Relaxed structures: R-3m B6O(01-12) on I-4 Cu2ZnSnS4(100)

2 cells of B6O(01-12) on 1 of Cu2ZnSnS4(100), with [2-1-10] along [010]; the film is strained by +5.0% and +0.4% in the plane and −1.2% along its normal. The learned potential PET-MAD placed the film on the substrate, for up to three pairs of terminations. DFT then relaxed up to 6 Å on each side of the interface, with the rest of the substrate held and the rest of the film rigid, and the same atoms of each slab alone.

The interface (120 B, 18 Cu, 20 O, 36 S, 9 Sn and 9 Zn atoms), relaxed in r2SCAN+rVV10:
212
Lattice="5.3958 0 0 0 10.7689 0 0 0 56" pbc="T T F"
S 1.843 4.797 6.803
S 3.369 6.274 6.907
Sn 2.123 8.341 8.017
Zn 5.387 5.524 8.193
Cu 2.264 3.329 8.393
Cu 0.347 10.395 8.783
S 1.499 1.409 9.325
S 4.068 4.079 9.478
S 4.008 9.297 9.49
S 1.252 6.74 9.701
Cu 2.706 5.37 10.796
Zn 2.773 10.751 10.789
Sn 0.036 2.68 10.88
Cu 5.345 8.118 10.943
S 4.066 6.667 12.148
S 1.294 9.521 12.158
S 4.011 1.289 12.274
S 1.458 4.083 12.256
Cu 0 0 13.553
Cu 2.698 2.692 13.553
Zn 0 5.385 13.553
Sn 2.698 8.077 13.553
S 1.393 1.3 14.824
S 3.968 4.085 14.858
S 4.125 9.469 14.946
S 1.305 6.684 14.981
Zn 2.698 0 16.251
Sn 0 2.692 16.251
Cu 2.698 5.385 16.251
Cu 0 8.077 16.251
S 4.091 6.684 17.522
S 1.428 4.085 17.644
S 1.27 9.469 17.556
S 4.003 1.3 17.679
Cu 0 0 18.949
Cu 2.698 2.692 18.949
Zn 0 5.385 18.949
Sn 2.698 8.077 18.949
S 1.393 1.3 20.219
S 3.968 4.085 20.254
S 4.125 9.469 20.342
S 1.305 6.684 20.377
Zn 2.698 0 21.647
Sn 0 2.692 21.647
Cu 2.698 5.385 21.647
Cu 0 8.077 21.647
S 4.091 6.684 22.917
S 1.428 4.085 23.04
S 1.27 9.469 22.952
S 4.003 1.3 23.074
Cu 0 0 24.345
Cu 2.698 2.692 24.345
Zn 0 5.385 24.345
Sn 2.698 8.077 24.345
S 1.443 1.272 25.587
S 3.97 4.051 25.707
S 1.279 6.678 25.749
S 4.144 9.482 25.701
Sn 5.392 2.554 27.028
Cu 2.596 5.32 27.048
Cu 0.032 8.081 27.019
Zn 2.717 10.731 27.044
S 3.837 6.916 28.126
S 1.32 9.472 28.307
S 1.315 4.016 28.451
S 4.137 1.1 28.577
Cu 2.931 2.78 29.316
Zn 4.964 5.399 29.32
Sn 2.952 8.456 29.994
Cu 0.366 10.634 29.997
S 1.03 6.923 30.294
S 4.017 3.976 30.966
B 1.33 0.464 31.763
B 1.328 5.947 31.81
B 2.32 4.462 32.036
B 0.396 4.426 32.067
B 0.529 9.841 32.053
B 2.202 9.79 32.059
O 4.059 1.138 32.362
O 4.041 6.569 32.455
B 2.836 0.574 32.715
B 5.274 0.582 32.786
B 2.805 5.996 32.841
B 5.267 5.978 32.858
B 1.349 1.582 33.194
B 1.355 3.362 33.175
B 1.341 8.708 33.202
B 1.34 6.941 33.308
B 2.759 4.408 33.727
B 5.327 4.402 33.741
B 2.78 9.76 33.689
B 5.307 9.764 33.68
O 4.042 3.753 34.137
O 4.045 9.122 34.13
B 2.231 0.586 34.436
B 0.467 0.592 34.465
B 0.466 5.967 34.532
B 2.221 5.971 34.525
B 1.345 9.781 34.71
B 1.347 4.399 34.757
B 4.042 2.953 35.402
B 4.043 8.338 35.405
B 3.154 1.39 35.644
B 4.938 1.393 35.658
B 3.155 6.78 35.675
B 4.931 6.78 35.68
O 1.345 3.608 36.021
O 1.344 8.998 35.998
B 2.63 2.976 36.449
B 2.63 8.361 36.449
B 0.058 2.979 36.451
B 0.058 8.363 36.451
B 4.043 0.414 36.886
B 4.037 4.002 36.918
B 4.043 5.799 36.886
B 4.037 9.386 36.918
B 0.058 1.444 37.362
B 2.631 1.438 37.356
B 0.058 6.828 37.362
B 2.631 6.823 37.356
O 1.346 0.793 37.786
O 1.346 6.178 37.786
B 3.15 3.026 38.143
B 4.923 3.029 38.143
B 3.15 8.41 38.143
B 4.923 8.413 38.143
B 4.038 1.454 38.404
B 4.038 6.838 38.404
B 1.347 0.009 39.067
B 1.347 5.394 39.067
B 0.458 3.824 39.327
B 2.234 3.825 39.329
B 0.458 9.209 39.327
B 2.234 9.209 39.329
O 4.04 0.672 39.684
O 4.04 6.057 39.684
B 2.756 0.026 40.114
B 5.327 0.024 40.112
B 2.756 5.411 40.114
B 5.327 5.408 40.112
B 1.345 2.846 40.55
B 1.345 8.231 40.55
B 1.339 1.049 40.581
B 1.339 6.434 40.581
B 2.756 3.875 41.026
B 5.329 3.87 41.02
B 2.756 9.26 41.026
B 5.329 9.255 41.02
O 4.044 3.225 41.449
O 4.044 8.61 41.449
B 0.453 0.073 41.807
B 2.226 0.076 41.806
B 0.453 5.458 41.807
B 2.226 5.461 41.806
B 1.341 3.886 42.068
B 1.341 9.27 42.068
B 4.045 2.441 42.73
B 4.045 7.826 42.73
B 3.156 0.872 42.99
B 4.932 0.872 42.992
B 3.156 6.256 42.99
B 4.932 6.256 42.992
O 1.343 3.104 43.348
O 1.343 8.489 43.348
B 0.058 2.458 43.777
B 2.63 2.455 43.775
B 0.058 7.843 43.777
B 2.63 7.84 43.775
B 4.037 3.481 44.245
B 4.043 5.278 44.213
B 4.037 8.866 44.245
B 4.043 10.663 44.213
B 0.058 0.923 44.689
B 2.631 0.918 44.683
B 0.058 6.307 44.689
B 2.631 6.302 44.683
O 1.344 0.273 45.111
O 1.344 5.658 45.111
B 3.148 2.513 45.471
B 4.932 2.516 45.471
B 3.148 7.898 45.471
B 4.932 7.901 45.471
B 4.04 0.944 45.715
B 4.04 6.329 45.715
B 1.342 4.879 46.392
B 1.342 10.264 46.392
B 0.467 3.315 46.647
B 2.22 3.313 46.647
B 0.467 8.699 46.647
B 2.22 8.697 46.647
O 4.04 0.152 46.982
O 4.04 5.536 46.982
B 2.777 4.902 47.407
B 5.304 4.901 47.405
B 2.777 10.287 47.407
B 5.304 10.285 47.405
B 1.344 0.567 47.929
B 1.344 2.295 47.897
B 1.344 5.951 47.929
B 1.344 7.679 47.897
B 2.831 3.297 48.343
B 5.251 3.296 48.338
B 2.831 8.681 48.343
B 5.251 8.68 48.338
O 4.042 2.699 48.704
O 4.042 8.083 48.704
B 0.539 4.814 48.999
B 2.148 4.813 49
B 0.539 10.198 48.999
B 2.148 10.197 49
B 1.344 3.424 49.258
B 1.344 8.808 49.258

The strained slab of R-3m B6O(01-12) alone (120 B and 20 O atoms), relaxed in r2SCAN+rVV10:
140
Lattice="5.3958 0 0 0 10.7689 0 0 0 30.72" pbc="T T F"
B 1.356 0.437 6.678
B 1.356 5.822 6.678
B 0.56 4.457 6.922
B 2.152 4.457 6.922
B 0.559 9.842 6.922
B 2.152 9.842 6.922
O 4.054 1.164 7.188
O 4.054 6.548 7.188
B 2.847 0.581 7.569
B 5.261 0.581 7.569
B 2.847 5.965 7.568
B 5.261 5.965 7.569
B 1.356 1.578 8.039
B 1.356 3.323 8.014
B 1.356 6.963 8.039
B 1.356 8.708 8.014
B 2.795 4.367 8.508
B 5.314 4.367 8.509
B 2.795 9.751 8.508
B 5.313 9.752 8.509
O 4.054 3.723 8.937
O 4.054 9.107 8.938
B 0.476 0.572 9.267
B 2.237 0.571 9.266
B 0.476 5.957 9.267
B 2.237 5.956 9.266
B 1.356 4.382 9.531
B 1.356 9.767 9.531
B 4.054 2.932 10.203
B 4.054 8.317 10.203
B 3.163 1.373 10.454
B 4.947 1.373 10.456
B 3.163 6.757 10.454
B 4.947 6.758 10.456
O 1.355 3.599 10.81
O 1.355 8.983 10.81
B 0.07 2.959 11.245
B 2.641 2.956 11.242
B 0.07 8.343 11.245
B 2.641 8.341 11.242
B 4.054 0.394 11.68
B 4.049 3.982 11.712
B 4.054 5.779 11.68
B 4.049 9.366 11.712
B 0.07 1.424 12.156
B 2.643 1.418 12.15
B 0.07 6.808 12.156
B 2.643 6.803 12.15
O 1.358 0.773 12.58
O 1.358 6.158 12.58
B 3.162 3.006 12.937
B 4.935 3.009 12.937
B 3.162 8.39 12.937
B 4.935 8.393 12.937
B 4.05 1.434 13.198
B 4.05 6.818 13.198
B 1.359 5.374 13.861
B 1.359 10.758 13.861
B 0.47 3.804 14.12
B 2.246 3.804 14.123
B 0.47 9.188 14.12
B 2.246 9.189 14.123
O 4.052 0.652 14.478
O 4.052 6.037 14.478
B 2.767 0.006 14.908
B 5.339 0.004 14.906
B 2.767 5.391 14.908
B 5.339 5.388 14.906
B 1.357 2.826 15.343
B 1.357 8.211 15.343
B 1.351 1.029 15.375
B 1.351 6.414 15.375
B 2.768 3.855 15.82
B 5.34 3.85 15.813
B 2.768 9.24 15.82
B 5.34 9.235 15.813
O 4.056 3.205 16.243
O 4.056 8.59 16.243
B 0.464 0.053 16.601
B 2.237 0.056 16.6
B 0.464 5.438 16.601
B 2.237 5.441 16.6
B 1.352 3.866 16.862
B 1.352 9.25 16.862
B 4.057 2.421 17.524
B 4.057 7.806 17.524
B 3.168 0.852 17.784
B 4.944 0.852 17.786
B 3.168 6.236 17.784
B 4.944 6.236 17.786
O 1.354 3.084 18.142
O 1.354 8.469 18.142
B 0.07 2.438 18.571
B 2.641 2.436 18.569
B 0.07 7.823 18.571
B 2.641 7.82 18.569
B 4.049 3.461 19.039
B 4.054 5.258 19.007
B 4.049 8.846 19.039
B 4.054 10.643 19.007
B 0.07 0.903 19.483
B 2.643 0.898 19.477
B 0.07 6.287 19.483
B 2.643 6.282 19.477
O 1.356 0.253 19.905
O 1.356 5.638 19.905
B 3.16 2.493 20.265
B 4.944 2.496 20.265
B 3.16 7.878 20.265
B 4.944 7.881 20.265
B 4.052 0.924 20.508
B 4.052 6.309 20.508
B 1.354 4.859 21.186
B 1.354 10.244 21.186
B 0.478 3.295 21.441
B 2.231 3.293 21.44
B 0.478 8.679 21.441
B 2.231 8.678 21.44
O 4.051 0.132 21.776
O 4.051 5.516 21.776
B 2.789 4.882 22.201
B 5.315 4.881 22.199
B 2.789 10.267 22.201
B 5.315 10.265 22.199
B 1.355 0.547 22.723
B 1.356 2.275 22.691
B 1.355 5.931 22.723
B 1.356 7.659 22.691
B 2.843 3.277 23.137
B 5.263 3.276 23.132
B 2.843 8.661 23.137
B 5.263 8.66 23.132
O 4.053 2.679 23.498
O 4.053 8.063 23.498
B 0.551 4.794 23.793
B 2.159 4.793 23.794
B 0.551 10.178 23.793
B 2.159 10.177 23.794
B 1.355 3.404 24.052
B 1.355 8.788 24.052

The interface (120 B, 18 Cu, 20 O, 36 S, 9 Sn and 9 Zn atoms), relaxed in r2SCAN+rVV10:
212
Lattice="5.3958 0 0 0 10.7689 0 0 0 56" pbc="T T F"
S 3.938 6.584 6.628
S 1.429 9.623 6.563
Sn 2.661 8.156 7.877
Zn 5.148 5.97 8.328
Cu 0.255 10.191 8.27
Cu 2.686 2.675 9.095
S 1.24 1.166 9.421
S 4.138 4.163 9.473
S 1.423 6.748 9.571
S 4.058 9.38 9.552
Cu 2.729 5.372 10.848
Cu 0.019 8.05 10.832
Zn 2.709 10.719 10.846
Sn 0.029 2.676 10.937
S 4.102 6.687 12.148
S 1.262 9.462 12.186
S 3.975 1.28 12.311
S 1.463 4.11 12.282
Cu 0 0 13.574
Cu 2.698 2.692 13.574
Zn 0 5.385 13.574
Sn 2.698 8.077 13.574
S 1.393 1.3 14.845
S 3.968 4.085 14.879
S 1.305 6.684 15.002
S 4.125 9.469 14.967
Zn 2.698 0 16.272
Sn 0 2.692 16.272
Cu 2.698 5.385 16.272
Cu 0 8.077 16.272
S 4.091 6.684 17.543
S 1.27 9.469 17.577
S 4.003 1.3 17.7
S 1.428 4.085 17.665
Cu 0 0 18.97
Cu 2.698 2.692 18.97
Zn 0 5.385 18.97
Sn 2.698 8.077 18.97
S 1.393 1.3 20.24
S 3.968 4.085 20.275
S 1.305 6.684 20.398
S 4.125 9.469 20.363
Zn 2.698 0 21.668
Sn 0 2.692 21.668
Cu 2.698 5.385 21.668
Cu 0 8.077 21.668
S 4.091 6.684 22.938
S 1.27 9.469 22.973
S 4.003 1.3 23.095
S 1.428 4.085 23.061
Cu 0 0 24.366
Cu 2.698 2.692 24.366
Zn 0 5.385 24.366
Sn 2.698 8.077 24.366
S 1.472 1.221 25.592
S 3.944 4.095 25.654
S 4.175 9.472 25.735
S 1.23 6.748 25.808
Sn 5.303 2.502 26.897
Cu 2.658 5.397 27.028
Zn 2.837 10.752 27.123
Cu 0.052 8.196 27.244
S 1.327 3.913 28.224
S 3.728 7.006 28.249
S 1.398 9.658 28.475
S 4.019 1.399 28.574
Zn 5.351 5.695 28.837
Cu 0.234 0.622 30.087
Sn 2.65 8.391 30.194
Cu 1.032 3.378 30.465
S 1.303 5.721 30.589
S 4.786 9.341 30.83
B 0.837 1.475 31.957
B 0.862 6.697 32.092
B 1.731 8.207 32.291
B 5.391 8.298 32.264
B 0.041 2.902 32.369
B 1.659 2.902 32.373
O 3.543 0.811 32.617
O 3.547 6.152 32.682
B 2.325 1.364 32.983
B 4.76 1.368 32.992
B 2.329 6.726 33.109
B 4.769 6.742 33.051
B 0.857 0.349 33.442
B 0.887 9.334 33.45
B 0.844 3.997 33.526
B 0.848 5.764 33.576
B 4.846 8.317 33.949
B 2.284 2.959 33.964
B 4.804 2.953 33.967
B 2.296 8.312 33.958
O 3.547 3.59 34.397
O 3.569 8.973 34.371
B 1.73 1.357 34.694
B 5.369 1.354 34.696
B 1.744 6.758 34.774
B 5.364 6.768 34.757
B 0.848 2.927 34.991
B 0.868 8.319 34.992
B 3.557 9.759 35.644
B 3.554 4.387 35.662
B 2.664 0.556 35.895
B 4.445 0.552 35.899
B 2.664 5.941 35.926
B 4.446 5.948 35.921
O 0.855 3.706 36.273
O 0.857 9.113 36.264
B 2.142 4.359 36.697
B 4.966 4.357 36.7
B 2.142 9.744 36.697
B 4.966 9.741 36.7
B 3.555 1.537 37.135
B 3.555 6.921 37.135
B 3.549 3.334 37.167
B 3.549 8.718 37.167
B 2.143 0.513 37.605
B 4.967 0.507 37.611
B 2.143 5.897 37.605
B 4.967 5.892 37.611
O 0.859 1.158 38.035
O 0.859 6.542 38.035
B 2.663 4.309 38.392
B 4.436 4.307 38.392
B 2.663 9.694 38.392
B 4.436 9.691 38.392
B 3.551 0.497 38.653
B 3.551 5.882 38.653
B 0.86 1.941 39.316
B 0.86 7.326 39.316
B 1.747 3.511 39.578
B 5.367 3.511 39.575
B 1.747 8.895 39.578
B 5.367 8.896 39.575
O 3.553 1.279 39.933
O 3.553 6.663 39.933
B 2.268 1.925 40.363
B 4.84 1.927 40.361
B 2.268 7.309 40.363
B 4.84 7.312 40.361
B 0.851 0.902 40.83
B 0.858 4.489 40.798
B 0.851 6.286 40.83
B 0.858 9.874 40.798
B 2.269 3.46 41.275
B 4.841 3.465 41.268
B 2.269 8.844 41.275
B 4.841 8.85 41.268
O 3.557 4.11 41.698
O 3.557 9.495 41.698
B 1.738 1.875 42.055
B 5.361 1.878 42.056
B 1.738 7.259 42.055
B 5.361 7.262 42.056
B 0.853 3.45 42.317
B 0.853 8.834 42.317
B 3.558 4.894 42.979
B 3.558 10.278 42.979
B 2.669 1.079 43.239
B 4.444 1.079 43.241
B 2.669 6.464 43.239
B 4.444 6.463 43.241
O 0.855 4.231 43.597
O 0.855 9.616 43.597
B 2.142 4.88 44.024
B 4.966 4.877 44.026
B 2.142 10.264 44.024
B 4.966 10.262 44.026
B 3.555 2.057 44.462
B 3.549 3.854 44.494
B 3.555 7.442 44.462
B 3.549 9.239 44.494
B 2.143 1.033 44.932
B 4.967 1.028 44.938
B 2.143 6.418 44.932
B 4.967 6.412 44.938
O 0.857 1.678 45.36
O 0.857 7.062 45.36
B 2.66 4.822 45.719
B 4.445 4.819 45.72
B 2.66 10.207 45.719
B 4.445 10.204 45.72
B 3.553 1.007 45.963
B 3.553 6.391 45.963
B 0.855 2.456 46.641
B 0.855 7.84 46.641
B 1.732 4.022 46.895
B 5.375 4.021 46.896
B 1.732 9.407 46.895
B 5.375 9.405 46.896
O 3.552 1.799 47.231
O 3.552 7.184 47.231
B 2.29 2.433 47.656
B 4.816 2.435 47.654
B 2.29 7.818 47.656
B 4.816 7.819 47.654
B 0.856 5.041 48.145
B 0.856 10.425 48.145
B 0.856 1.384 48.178
B 0.856 6.769 48.178
B 2.343 4.038 48.592
B 4.764 4.039 48.587
B 2.343 9.423 48.592
B 4.764 9.424 48.587
O 3.554 4.636 48.953
O 3.554 10.021 48.953
B 0.051 2.522 49.248
B 1.66 2.522 49.249
B 0.051 7.906 49.248
B 1.66 7.907 49.249
B 0.856 3.912 49.507
B 0.856 9.296 49.507
